Relaxed structures from a DFT study of gaseous AlMe(OtBu); name: (tert-butoxo)(methyl)aluminium

They can include metastable forms and fragments. An ion may have rearranged or come apart. Learned potentials proposed many of the starting structures.

The neutral form of AlMe(OtBu) (1 Al, 5 C, 12 H and 1 O atoms, doublet), relaxed in ωB97X-D3(BJ):
19
pbc="F F F"
Al 1.179 -0.042 1.75
C 2.817 0.995 2.076
H 3.549 0.774 1.28
H 3.283 0.788 3.051
H 2.58 2.071 2.02
C -1.93 0.165 0.24
C -0.651 -0.212 -0.514
C -0.604 0.494 -1.872
C -0.565 -1.731 -0.698
O 0.477 0.234 0.228
H -2.828 -0.131 -0.324
H -1.965 1.253 0.406
H -1.959 -0.338 1.221
H -1.455 0.194 -2.505
H 0.33 0.243 -2.397
H -0.637 1.585 -1.732
H -1.405 -2.107 -1.303
H 0.376 -1.998 -1.205
H -0.591 -2.238 0.28

The cation of AlMe(OtBu) (1 Al, 5 C, 12 H and 1 O atoms, charge +1, singlet), relaxed in ωB97X-D3(BJ):
19
pbc="F F F"
Al 1.611 0.597 1.122
C 3.102 1.161 2.161
H 4.031 1.019 1.588
H 3.156 0.569 3.088
H 2.995 2.226 2.419
C -2.039 0.053 0.25
C -0.791 -0.298 -0.55
C -0.716 0.475 -1.862
C -0.648 -1.8 -0.761
O 0.358 0.126 0.254
H -2.937 -0.245 -0.311
H -2.097 1.137 0.433
H -2.049 -0.477 1.215
H -1.56 0.193 -2.508
H 0.216 0.244 -2.4
H -0.772 1.559 -1.682
H -1.49 -2.173 -1.362
H 0.284 -2.034 -1.297
H -0.655 -2.333 0.202

The anion of AlMe(OtBu) (1 Al, 5 C, 12 H and 1 O atoms, charge -1, singlet), relaxed in ωB97X-D3(BJ):
19
pbc="F F F"
Al 1.346 0.109 1.781
C 2.848 1.428 1.391
H 2.423 2.426 1.161
H 3.412 1.103 0.493
H 3.565 1.543 2.225
C -1.854 0.039 0.534
C -0.629 -0.304 -0.332
C -0.839 0.25 -1.752
C -0.465 -1.833 -0.401
O 0.525 0.291 0.19
H -2.783 -0.39 0.118
H -1.967 1.134 0.599
H -1.706 -0.345 1.556
H -1.738 -0.177 -2.233
H 0.041 0.018 -2.374
H -0.944 1.346 -1.71
H -1.352 -2.32 -0.846
H 0.419 -2.084 -1.01
H -0.304 -2.235 0.611
